Relaxed crystal structures

Li2SrNF (Cmcm), relaxed in r2SCAN+rVV10:
{"group": "Cmcm", "cell": {"a": 4.044, "b": 19.502, "c": 3.726}, "sites": [["Sr", "4c", 0, 0.8261, 0.25], ["Li", "4c", 0, 0.5712, 0.25], ["Li", "4c", 0, 0.9703, 0.25], ["N", "4c", 0, 0.0778, 0.25], ["F", "4c", 0, 0.2627, 0.25]]}

SrCaNF (R3m), relaxed in r2SCAN+rVV10:
{"group": "R3m", "cell": {"a": 3.632, "c": 17.645}, "sites": [["Sr", "3a", 0, 0, 0.25], ["Ca", "3a", 0, 0, 0.7316], ["N", "3a", 0, 0, -0.0033], ["F", "3a", 0, 0, 0.488]]}

Li2SrNF (Cmcm), relaxed in r2SCAN+rVV10:
{"group": "Cmcm", "cell": {"a": 3.821, "b": 20.299, "c": 3.491}, "sites": [["Sr", "4c", 0, 0.8312, 0.25], ["Li", "4c", 0, 0.5711, 0.25], ["Li", "4c", 0, 0.9698, 0.25], ["N", "4c", 0, 0.0764, 0.25], ["F", "4c", 0, 0.7059, 0.25]]}

KSr2NF2 (P-3m1), relaxed in r2SCAN+rVV10:
{"group": "P-3m1", "cell": {"a": 3.752, "c": 9.106}, "sites": [["K", "1b", 0, 0, 0.5], ["Sr", "2d", "1/3", "2/3", 0.1501], ["N", "1a", 0, 0, 0], ["F", "2d", "1/3", "2/3", 0.6657]]}

Sr4BN3F2 (R-3m), relaxed in r2SCAN+rVV10:
{"group": "R-3m", "cell": {"a": 3.876, "c": 41.117}, "sites": [["Sr", "6c", 0, 0, 0.3658], ["Sr", "6c", 0, 0, 0.1111], ["B", "3b", 0, 0, 0.5], ["N", "3a", 0, 0, 0], ["N", "6c", 0, 0, 0.4675], ["F", "6c", 0, 0, 0.7382]]}

SrTh2N2F4 (P-3m1), relaxed in r2SCAN:
{"group": "P-3m1", "cell": {"a": 4.024, "c": 10.172}, "sites": [["Sr", "1a", 0, 0, 0], ["Th", "2d", "1/3", "2/3", 0.3569], ["N", "2d", "1/3", "2/3", 0.5878], ["F", "2c", 0, 0, 0.2426], ["F", "2d", "1/3", "2/3", 0.0901]]}

SrTh2N2F4 (I4/mmm), relaxed in r2SCAN:
{"group": "I4/mmm", "cell": {"a": 4.061, "c": 17.53}, "sites": [["Sr", "2a", 0, 0, 0], ["Th", "4e", 0, 0, 0.3174], ["N", "4d", 0, 0.5, 0.25], ["F", "8g", 0, 0.5, 0.0829]]}

SrTh2N2F4 (I4/mmm), relaxed in r2SCAN+rVV10:
{"group": "I4/mmm", "cell": {"a": 4.048, "c": 17.443}, "sites": [["Sr", "2a", 0, 0, 0], ["Th", "4e", 0, 0, 0.3178], ["N", "4d", 0, 0.5, 0.25], ["F", "8g", 0, 0.5, 0.0827]]}
